Relaxed point defects in SiC (P3m1)

Each is one defect in a periodic cell, named by the atoms that it adds and removes. Nearby atoms may have rearranged, and its site needn't be the most stable one. Unless it was free, the lattice is the bulk crystal's, which may come from another functional.

One interstitial Fe atom (C126FeSi126, charge -1, atomic moments summing to 1 μB), relaxed in r2SCAN:
253
Lattice="9.2364 0 0 4.6182 7.9989 0 0 0 35.2431" pbc="T T T"
C 0.001 0.001 1.865
C 3.083 0.004 1.869
C 6.155 0.004 1.867
C 1.544 2.669 1.869
C 4.619 2.668 1.875
C 7.695 2.669 1.868
C 3.08 5.33 1.867
C 6.159 5.331 1.868
C 9.237 5.334 1.87
Si 3.082 1.781 2.517
Si 6.161 1.781 2.516
Si 9.24 1.785 2.502
Si 4.621 4.448 2.515
Si 7.701 4.448 2.511
Si 10.778 4.448 2.513
Si 6.164 7.113 2.502
Si 9.24 7.113 2.513
Si 12.313 7.111 2.5
C 3.086 1.785 4.406
C 6.167 1.784 4.404
C 9.244 1.791 4.376
C 10.78 4.45 4.397
C 4.625 4.452 4.404
C 7.707 4.452 4.393
C 6.171 7.114 4.377
C 9.241 7.116 4.398
C 12.314 7.113 4.374
Si 0.003 0.004 5.002
Si 3.079 0 5.035
Si 4.624 2.671 5.043
Si 7.709 2.674 5.028
Si 10.773 2.67 5.034
Si 6.168 5.342 5.027
Si 9.241 5.337 5.041
Si 12.313 5.342 5.028
Si 10.781 7.997 5.029
C 13.844 7.994 6.788
C 3.093 0.001 6.918
C 4.624 2.672 6.93
C 7.701 2.685 6.908
C 10.782 2.685 6.917
C 6.175 5.329 6.906
C 9.243 5.339 6.927
C 12.302 5.322 6.91
C 10.761 7.997 6.912
Si 1.573 0.913 7.524
Si 7.661 0.908 7.495
Si 4.613 6.178 7.49
Si 4.619 0.892 7.568
Si 3.081 3.557 7.569
Si 6.164 3.56 7.558
Si 9.24 3.553 7.555
Si 7.695 6.228 7.555
Si 10.784 6.227 7.557
Fe 4.62 7.992 8.819
C 6.164 3.56 9.447
C 9.244 3.569 9.445
C 7.713 6.222 9.445
C 10.766 6.216 9.448
C 1.639 0.949 9.507
C 4.63 0.9 9.458
C 7.63 0.959 9.466
C 3.094 3.562 9.459
C 4.646 6.129 9.46
Si 3.096 1.788 10.086
Si 6.159 1.794 10.071
Si 9.256 1.824 10.115
Si 4.633 4.439 10.071
Si 7.698 4.445 10.063
Si 10.785 4.44 10.065
Si 6.212 7.106 10.12
Si 9.238 7.121 10.065
Si 12.269 7.091 10.112
C 3.089 1.783 11.987
C 6.146 1.781 11.976
C 9.232 1.781 11.991
C 4.615 4.431 11.976
C 7.692 4.441 11.962
C 10.775 4.44 11.964
C 6.16 7.105 11.994
C 9.233 7.111 11.965
C 12.303 7.103 11.989
Si 3.078 0.004 12.596
Si 6.147 0.003 12.595
Si 1.542 2.661 12.595
Si 4.615 2.663 12.614
Si 7.685 2.662 12.592
Si 3.077 5.32 12.595
Si 6.148 5.322 12.593
Si 9.232 5.329 12.583
Si 13.848 7.994 12.578
C 4.61 2.659 14.512
C 7.685 2.66 14.496
C 10.767 2.659 14.497
C 6.148 5.322 14.496
C 9.226 5.325 14.488
C 12.305 5.321 14.497
C 7.689 7.992 14.498
C 10.763 7.992 14.498
C 13.843 7.99 14.487
Si 3.071 1.772 15.115
Si 6.151 1.772 15.115
Si 9.228 1.77 15.105
Si 4.611 4.439 15.115
Si 7.69 4.438 15.109
Si 10.768 4.438 15.109
Si 6.148 7.105 15.105
Si 9.229 7.104 15.11
Si 12.308 7.105 15.104
C 3.074 1.774 17.009
C 6.153 1.774 17.009
C 9.231 1.774 17.002
C 4.613 4.441 17.009
C 7.693 4.44 17.004
C 10.769 4.44 17.005
C 6.152 7.106 17.002
C 9.231 7.105 17.005
C 12.31 7.106 17.001
Si 1.535 0.886 17.622
Si 4.616 0.886 17.625
Si 7.695 0.886 17.622
Si 3.075 3.555 17.625
Si 6.155 3.554 17.625
Si 9.233 3.553 17.623
Si 4.615 6.221 17.622
Si 7.693 6.22 17.623
Si 10.774 6.22 17.623
C 1.54 0.89 19.516
C 4.619 0.889 19.518
C 7.698 0.89 19.516
C 3.079 3.556 19.518
C 6.159 3.556 19.518
C 9.237 3.556 19.517
C 4.619 6.223 19.517
C 7.697 6.222 19.517
C 10.776 6.222 19.517
Si 0.003 0.003 20.136
Si 3.081 0.002 20.137
Si 6.161 0.003 20.136
Si 1.542 2.669 20.137
Si 4.621 2.669 20.137
Si 7.7 2.669 20.137
Si 3.082 5.336 20.136
Si 6.16 5.336 20.137
Si 9.239 5.335 20.137
C 0.005 0.005 22.027
C 3.083 0.005 22.028
C 6.162 0.005 22.028
C 1.544 2.671 22.028
C 4.623 2.671 22.028
C 7.702 2.671 22.028
C 3.083 5.337 22.027
C 6.162 5.338 22.028
C 9.241 5.337 22.028
Si 3.085 1.784 22.655
Si 6.164 1.784 22.655
Si 9.243 1.784 22.655
Si 4.625 4.451 22.655
Si 7.704 4.45 22.655
Si 10.782 4.45 22.655
Si 6.164 7.117 22.655
Si 9.243 7.117 22.655
Si 12.322 7.117 22.654
C 3.086 1.785 24.55
C 6.165 1.785 24.55
C 9.244 1.785 24.549
C 4.626 4.451 24.55
C 7.705 4.451 24.55
C 10.783 4.451 24.55
C 6.165 7.117 24.549
C 9.244 7.117 24.55
C 12.323 7.117 24.549
Si 0.005 0.005 25.172
Si 3.084 0.005 25.172
Si 6.163 0.005 25.172
Si 1.544 2.671 25.172
Si 4.623 2.671 25.173
Si 7.702 2.671 25.173
Si 3.084 5.338 25.172
Si 6.162 5.337 25.172
Si 9.241 5.338 25.173
C 0.001 0.001 27.059
C 3.08 0.001 27.059
C 6.159 0.002 27.059
C 1.541 2.668 27.059
C 4.619 2.668 27.06
C 7.698 2.668 27.059
C 3.08 5.334 27.059
C 6.159 5.334 27.059
C 9.238 5.334 27.059
Si 1.538 0.887 27.685
Si 4.617 0.888 27.686
Si 7.696 0.888 27.685
Si 3.077 3.554 27.686
Si 6.156 3.554 27.686
Si 9.235 3.554 27.685
Si 4.617 6.22 27.685
Si 7.695 6.22 27.685
Si 10.774 6.22 27.685
C 1.536 0.885 29.569
C 4.614 0.885 29.57
C 7.693 0.885 29.569
C 3.075 3.551 29.57
C 6.154 3.551 29.57
C 9.233 3.551 29.57
C 4.614 6.217 29.569
C 7.693 6.218 29.569
C 10.772 6.218 29.569
Si 3.073 1.771 30.204
Si 6.152 1.771 30.203
Si 9.23 1.772 30.203
Si 4.612 4.438 30.203
Si 7.691 4.438 30.203
Si 10.769 4.438 30.203
Si 6.151 7.104 30.203
Si 9.23 7.104 30.203
Si 12.309 7.104 30.202
C 3.071 1.769 32.092
C 6.149 1.77 32.091
C 9.228 1.77 32.091
C 4.61 4.435 32.091
C 7.689 4.436 32.091
C 10.767 4.436 32.092
C 6.149 7.102 32.091
C 9.228 7.102 32.091
C 12.307 7.102 32.09
Si 1.533 0.883 32.721
Si 4.613 0.883 32.721
Si 7.691 0.883 32.72
Si 3.073 3.549 32.721
Si 6.152 3.549 32.721
Si 9.231 3.549 32.722
Si 4.613 6.216 32.72
Si 7.691 6.216 32.722
Si 10.771 6.216 32.721
C 1.536 0.886 34.6
C 4.614 0.886 34.601
C 7.692 0.886 34.599
C 3.076 3.551 34.601
C 6.153 3.551 34.601
C 9.233 3.552 34.602
C 4.614 6.217 34.599
C 7.693 6.218 34.602
C 10.771 6.218 34.6
Si 3.078 0 35.235
Si 1.539 2.665 35.235
Si 4.617 2.665 35.237
Si 7.695 2.665 35.234
Si 3.077 5.331 35.233
Si 6.156 5.331 35.234
Si 9.235 5.332 35.236
Si 10.774 7.998 35.233
Si 13.853 7.998 35.232

One interstitial Fe atom (C126FeSi126, charge +1, atomic moments summing to 2.6 μB), loosely relaxed in r2SCAN:
253
Lattice="9.2364 0 0 4.6182 7.9989 0 0 0 35.2431" pbc="T T T"
C 0.002 0.003 1.871
C 3.083 0.003 1.872
C 6.159 0.003 1.87
C 1.544 2.669 1.869
C 4.621 2.669 1.874
C 7.698 2.67 1.87
C 3.081 5.334 1.87
C 6.16 5.335 1.872
C 9.239 5.336 1.867
Si 3.085 1.783 2.491
Si 6.162 1.782 2.492
Si 9.242 1.787 2.482
Si 4.623 4.448 2.49
Si 7.705 4.449 2.487
Si 10.779 4.449 2.486
Si 6.165 7.115 2.485
Si 9.242 7.113 2.489
Si 12.317 7.114 2.484
C 3.09 1.786 4.398
C 6.168 1.785 4.399
C 9.246 1.794 4.381
C 4.629 4.451 4.397
C 7.712 4.453 4.388
C 10.781 4.452 4.388
C 6.171 7.118 4.39
C 9.247 7.115 4.391
C 12.317 7.115 4.387
Si 3.092 0.003 5
Si 6.16 0.003 5.003
Si 9.237 0.012 4.962
Si 1.546 2.676 4.997
Si 4.626 2.672 5.016
Si 7.705 2.678 4.999
Si 3.079 5.332 4.994
Si 6.173 5.334 4.993
Si 9.245 5.338 5.013
C 4.617 7.98 6.82
C 4.628 2.67 6.918
C 7.705 2.689 6.901
C 10.783 2.689 6.902
C 6.191 5.316 6.895
C 9.247 5.336 6.915
C 12.302 5.314 6.896
C 7.725 7.996 6.902
C 10.771 7.997 6.906
Si 4.629 6.138 7.411
Si 1.625 0.939 7.484
Si 7.629 0.941 7.496
Si 3.088 3.553 7.548
Si 6.162 3.553 7.547
Si 9.241 3.559 7.544
Si 7.708 6.222 7.541
Si 10.78 6.222 7.542
Si 4.627 0.895 7.55
Fe 4.637 7.935 8.802
C 4.616 0.896 9.443
C 3.083 3.567 9.44
C 6.161 3.562 9.439
C 9.239 3.571 9.436
C 7.719 6.21 9.434
C 10.752 6.214 9.437
C 1.605 0.93 9.487
C 7.633 0.941 9.47
C 4.611 6.166 9.482
Si 3.099 1.803 10.099
Si 6.135 1.798 10.093
Si 9.227 1.852 10.129
Si 4.622 4.417 10.092
Si 7.696 4.439 10.08
Si 10.777 4.442 10.08
Si 9.233 7.119 10.081
Si 6.275 7.095 10.158
Si 12.207 7.084 10.162
C 3.078 1.778 11.976
C 6.146 1.779 11.974
C 9.231 1.776 11.982
C 4.614 4.441 11.971
C 7.693 4.44 11.962
C 10.772 4.44 11.962
C 6.163 7.102 12
C 9.231 7.11 11.965
C 12.299 7.108 12.004
Si 3.083 0.003 12.625
Si 6.137 0.005 12.626
Si 1.538 2.665 12.616
Si 4.61 2.664 12.621
Si 7.683 2.664 12.616
Si 3.071 5.319 12.62
Si 6.153 5.317 12.622
Si 9.23 5.329 12.606
Si 13.848 7.994 12.614
C 4.607 2.661 14.501
C 7.685 2.659 14.497
C 10.766 2.66 14.496
C 6.148 5.322 14.5
C 9.226 5.326 14.491
C 12.304 5.322 14.5
C 7.689 7.994 14.502
C 10.761 7.995 14.503
C 13.844 7.991 14.495
Si 3.071 1.775 15.134
Si 6.148 1.775 15.134
Si 9.228 1.773 15.128
Si 4.61 4.438 15.135
Si 7.691 4.438 15.131
Si 10.766 4.439 15.131
Si 6.151 7.104 15.13
Si 9.228 7.104 15.134
Si 12.306 7.105 15.13
C 3.073 1.775 17.009
C 6.152 1.775 17.009
C 9.231 1.773 17.005
C 4.613 4.441 17.009
C 7.692 4.44 17.008
C 10.77 4.44 17.007
C 6.152 7.107 17.006
C 9.231 7.106 17.009
C 12.31 7.107 17.006
Si 1.536 0.887 17.64
Si 4.615 0.888 17.641
Si 7.694 0.887 17.641
Si 3.076 3.554 17.641
Si 6.154 3.554 17.641
Si 9.233 3.553 17.639
Si 4.615 6.22 17.641
Si 7.694 6.22 17.64
Si 10.773 6.22 17.64
C 1.539 0.89 19.519
C 4.618 0.89 19.519
C 7.698 0.89 19.519
C 3.079 3.556 19.52
C 6.158 3.556 19.52
C 9.237 3.556 19.518
C 4.619 6.223 19.52
C 7.697 6.222 19.519
C 10.777 6.223 19.519
Si 3.081 0.003 20.149
Si 6.16 0.003 20.149
Si 1.542 2.669 20.149
Si 4.621 2.669 20.149
Si 7.7 2.669 20.149
Si 3.082 5.336 20.149
Si 6.16 5.336 20.149
Si 9.239 5.335 20.147
Si 0.003 0.003 20.15
C 0.005 0.005 22.031
C 3.083 0.004 22.029
C 6.162 0.004 22.029
C 1.544 2.671 22.029
C 4.623 2.671 22.03
C 7.702 2.671 22.03
C 3.083 5.338 22.03
C 6.162 5.337 22.03
C 9.241 5.337 22.028
Si 3.085 1.784 22.662
Si 6.164 1.784 22.662
Si 9.243 1.784 22.663
Si 4.625 4.45 22.662
Si 7.704 4.45 22.662
Si 10.782 4.45 22.662
Si 6.165 7.116 22.663
Si 9.243 7.116 22.662
Si 12.322 7.117 22.663
C 3.086 1.785 24.551
C 6.165 1.785 24.551
C 9.244 1.784 24.552
C 4.626 4.451 24.552
C 7.704 4.451 24.551
C 10.783 4.451 24.551
C 6.165 7.117 24.552
C 9.244 7.117 24.551
C 12.322 7.117 24.552
Si 0.005 0.004 25.176
Si 3.084 0.004 25.175
Si 6.162 0.005 25.175
Si 1.544 2.671 25.175
Si 4.623 2.671 25.175
Si 7.701 2.671 25.175
Si 3.083 5.337 25.175
Si 6.162 5.337 25.175
Si 9.241 5.337 25.175
C 0.001 0.001 27.062
C 3.079 0.001 27.061
C 6.159 0.001 27.061
C 1.54 2.668 27.061
C 4.619 2.667 27.061
C 7.698 2.668 27.061
C 3.08 5.334 27.062
C 6.159 5.334 27.061
C 9.238 5.334 27.061
Si 1.538 0.888 27.684
Si 4.616 0.887 27.683
Si 7.695 0.888 27.684
Si 3.077 3.554 27.684
Si 6.156 3.554 27.684
Si 9.235 3.554 27.684
Si 4.616 6.22 27.684
Si 7.695 6.22 27.684
Si 10.774 6.22 27.684
C 1.535 0.885 29.572
C 4.614 0.885 29.572
C 7.693 0.885 29.572
C 3.075 3.552 29.572
C 6.154 3.552 29.572
C 9.233 3.552 29.572
C 4.614 6.218 29.572
C 7.693 6.218 29.572
C 10.772 6.218 29.572
Si 3.073 1.772 30.197
Si 6.151 1.772 30.197
Si 9.23 1.772 30.198
Si 4.612 4.438 30.197
Si 7.691 4.438 30.198
Si 10.77 4.438 30.198
Si 6.152 7.105 30.198
Si 9.23 7.104 30.197
Si 12.309 7.105 30.198
C 3.071 1.77 32.093
C 6.149 1.77 32.093
C 9.228 1.77 32.094
C 4.61 4.436 32.093
C 7.689 4.437 32.094
C 10.768 4.436 32.094
C 6.15 7.103 32.094
C 9.229 7.103 32.094
C 12.307 7.103 32.094
Si 1.534 0.884 32.709
Si 4.613 0.884 32.709
Si 7.691 0.884 32.709
Si 3.074 3.55 32.709
Si 6.152 3.55 32.709
Si 9.231 3.55 32.71
Si 4.613 6.216 32.709
Si 7.692 6.217 32.71
Si 10.771 6.217 32.71
C 1.536 0.886 34.603
C 4.615 0.887 34.603
C 7.694 0.886 34.603
C 3.076 3.552 34.602
C 6.154 3.553 34.603
C 9.233 3.552 34.603
C 4.615 6.219 34.603
C 7.693 6.219 34.604
C 10.773 6.219 34.603
Si -0.001 0 35.218
Si 3.079 0 35.218
Si 6.156 0.001 35.218
Si 1.54 2.666 35.217
Si 4.618 2.666 35.22
Si 7.695 2.666 35.218
Si 3.079 5.331 35.217
Si 6.157 5.332 35.219
Si 9.236 5.332 35.216

One interstitial O atom (C126OSi126, charge -2), relaxed in r2SCAN:
253
Lattice="9.2364 0 0 4.6182 7.9989 0 0 0 35.2431" pbc="T T T"
C 0.003 0.002 1.886
C 3.082 0.002 1.886
C 6.16 0.002 1.886
C 1.542 2.669 1.886
C 4.621 2.668 1.886
C 7.7 2.669 1.886
C 3.082 5.335 1.886
C 6.16 5.335 1.886
C 9.239 5.335 1.886
Si 3.084 1.782 2.515
Si 6.163 1.782 2.515
Si 9.242 1.782 2.515
Si 4.623 4.448 2.515
Si 7.702 4.448 2.515
Si 10.781 4.448 2.515
Si 6.163 7.115 2.515
Si 9.241 7.114 2.515
Si 12.32 7.114 2.515
C 3.087 1.785 4.407
C 6.166 1.785 4.407
C 9.245 1.785 4.407
C 4.627 4.451 4.407
C 7.705 4.451 4.407
C 10.784 4.451 4.407
C 6.166 7.117 4.407
C 9.245 7.117 4.407
C 12.324 7.117 4.407
Si 0.006 0.005 5.035
Si 3.085 0.005 5.034
Si 6.163 0.005 5.034
Si 1.545 2.671 5.034
Si 4.624 2.671 5.034
Si 7.703 2.671 5.035
Si 3.085 5.337 5.034
Si 6.163 5.338 5.035
Si 9.242 5.337 5.034
C 0.005 0.004 6.916
C 3.084 0.004 6.915
C 6.163 0.004 6.916
C 1.544 2.671 6.915
C 4.623 2.671 6.915
C 7.702 2.671 6.916
C 3.084 5.337 6.916
C 6.162 5.337 6.916
C 9.242 5.337 6.916
Si 4.621 0.891 7.55
Si 3.081 3.557 7.55
Si 1.542 0.891 7.55
Si 7.7 0.891 7.551
Si 6.16 3.557 7.55
Si 9.239 3.557 7.55
Si 4.621 6.224 7.551
Si 7.7 6.224 7.55
Si 10.779 6.224 7.551
C 1.54 0.889 9.427
C 4.619 0.889 9.427
C 7.697 0.889 9.428
C 3.079 3.555 9.427
C 6.158 3.555 9.427
C 9.237 3.555 9.427
C 4.619 6.221 9.428
C 7.697 6.222 9.427
C 10.776 6.222 9.428
Si 3.077 1.775 10.066
Si 6.155 1.776 10.066
Si 9.235 1.775 10.066
Si 4.616 4.442 10.066
Si 7.695 4.442 10.064
Si 10.774 4.442 10.066
Si 6.156 7.109 10.066
Si 9.234 7.109 10.066
Si 12.313 7.108 10.067
C 3.075 1.773 11.937
C 6.153 1.773 11.938
C 9.232 1.773 11.938
C 4.614 4.439 11.938
C 7.693 4.44 11.933
C 10.772 4.439 11.938
C 6.153 7.107 11.938
C 9.232 7.107 11.938
C 12.311 7.106 11.939
Si 4.611 2.66 12.587
Si 7.691 2.662 12.583
Si 10.77 2.66 12.587
Si 6.153 5.326 12.583
Si 9.229 5.326 12.583
Si 12.309 5.327 12.588
Si 7.691 7.993 12.587
Si 10.77 7.993 12.588
Si 13.848 7.993 12.588
C 4.609 2.657 14.461
C 7.688 2.661 14.454
C 10.766 2.657 14.462
C 6.151 5.322 14.454
C 9.224 5.322 14.454
C 12.306 5.324 14.465
C 7.687 7.99 14.461
C 10.767 7.99 14.465
C 13.845 7.99 14.465
Si 3.072 1.771 15.113
Si 6.155 1.776 15.105
Si 9.225 1.776 15.105
Si 4.618 4.439 15.105
Si 7.69 4.438 15.114
Si 10.763 4.439 15.105
Si 6.153 7.097 15.105
Si 9.228 7.097 15.105
Si 12.308 7.104 15.115
C 3.074 1.773 16.979
C 6.161 1.78 16.965
C 9.223 1.78 16.965
C 4.623 4.443 16.965
C 7.693 4.44 16.983
C 10.761 4.443 16.965
C 6.154 7.095 16.965
C 9.231 7.095 16.965
C 12.31 7.105 16.989
Si 1.517 0.875 17.605
Si 4.635 0.875 17.605
Si 7.694 0.892 17.629
Si 3.077 3.575 17.605
Si 6.155 3.552 17.639
Si 9.235 3.552 17.64
Si 4.62 6.215 17.629
Si 7.695 6.221 17.64
Si 10.768 6.215 17.629
C 1.449 0.836 19.423
C 4.71 0.836 19.419
C 3.079 3.661 19.418
C 7.696 0.889 19.511
C 6.149 3.55 19.514
C 9.248 3.547 19.514
C 4.618 6.22 19.511
C 7.696 6.237 19.514
C 10.776 6.221 19.512
Si 7.7 2.675 20.134
Si 6.166 5.332 20.134
Si 9.233 5.332 20.133
Si 12.318 5.342 20.119
Si 10.786 7.997 20.119
Si 13.847 7.995 20.12
Si 3.08 0.093 20.164
Si 1.619 2.623 20.163
Si 4.546 2.625 20.161
O 3.082 1.779 20.768
C 0.006 0.005 22.032
C 6.158 0.007 22.032
C 7.702 2.668 22.034
C 3.084 5.331 22.032
C 6.16 5.339 22.034
C 9.243 5.338 22.034
C 4.711 2.721 22.115
C 10.688 2.721 22.118
C 7.7 7.896 22.12
Si 3.084 1.782 22.549
Si 7.704 4.45 22.648
Si 12.321 7.115 22.644
Si 6.179 1.794 22.668
Si 9.228 1.794 22.669
Si 4.642 4.456 22.668
Si 10.765 4.455 22.668
Si 6.166 7.098 22.67
Si 9.239 7.098 22.668
C 3.089 1.786 24.551
C 6.175 1.778 24.581
C 9.237 1.777 24.581
C 4.625 4.463 24.581
C 7.706 4.451 24.567
C 10.785 4.462 24.579
C 6.155 7.114 24.581
C 9.255 7.113 24.579
C 12.323 7.117 24.563
Si 0.002 0.003 25.177
Si 3.085 0.017 25.153
Si 6.167 0.003 25.177
Si 1.556 2.666 25.154
Si 4.615 2.666 25.155
Si 7.704 2.668 25.178
Si 3.084 5.342 25.176
Si 6.161 5.34 25.178
Si 9.245 5.339 25.178
C 0.001 0.002 27.085
C 3.082 0.002 27.075
C 6.163 0.002 27.085
C 1.542 2.67 27.076
C 4.623 2.67 27.076
C 7.7 2.671 27.086
C 3.082 5.338 27.084
C 6.162 5.335 27.086
C 9.238 5.335 27.085
Si 1.541 0.89 27.682
Si 4.617 0.891 27.682
Si 7.698 0.89 27.69
Si 3.08 3.554 27.682
Si 6.156 3.555 27.687
Si 9.239 3.555 27.687
Si 4.619 6.222 27.69
Si 7.698 6.225 27.686
Si 10.776 6.222 27.689
C 1.537 0.887 29.591
C 4.616 0.887 29.59
C 7.695 0.888 29.594
C 3.077 3.553 29.59
C 6.155 3.553 29.593
C 9.234 3.553 29.593
C 4.616 6.219 29.594
C 7.695 6.22 29.593
C 10.773 6.219 29.594
Si 3.074 1.774 30.205
Si 6.152 1.774 30.207
Si 9.233 1.774 30.207
Si 4.614 4.439 30.207
Si 7.693 4.44 30.207
Si 10.771 4.439 30.207
Si 6.154 7.107 30.207
Si 9.231 7.107 30.207
Si 12.311 7.106 30.207
C 3.072 1.772 32.111
C 6.151 1.771 32.112
C 9.23 1.771 32.112
C 4.611 4.438 32.112
C 7.69 4.438 32.112
C 10.769 4.438 32.112
C 6.151 7.104 32.112
C 9.23 7.105 32.112
C 12.308 7.104 32.112
Si 1.536 0.885 32.724
Si 4.614 0.885 32.724
Si 7.693 0.885 32.724
Si 3.075 3.551 32.724
Si 6.153 3.551 32.724
Si 9.233 3.551 32.724
Si 4.614 6.218 32.724
Si 7.693 6.218 32.723
Si 10.772 6.218 32.723
C 1.537 0.887 34.619
C 4.616 0.887 34.619
C 7.695 0.887 34.619
C 3.076 3.553 34.619
C 6.155 3.553 34.62
C 9.234 3.553 34.619
C 4.616 6.219 34.619
C 7.694 6.219 34.619
C 10.773 6.219 34.619
Si 0 0 35.239
Si 3.079 0 35.238
Si 6.158 0 35.238
Si 1.539 2.666 35.239
Si 4.618 2.666 35.238
Si 7.697 2.666 35.239
Si 3.079 5.333 35.238
Si 6.158 5.333 35.239
Si 9.236 5.333 35.238
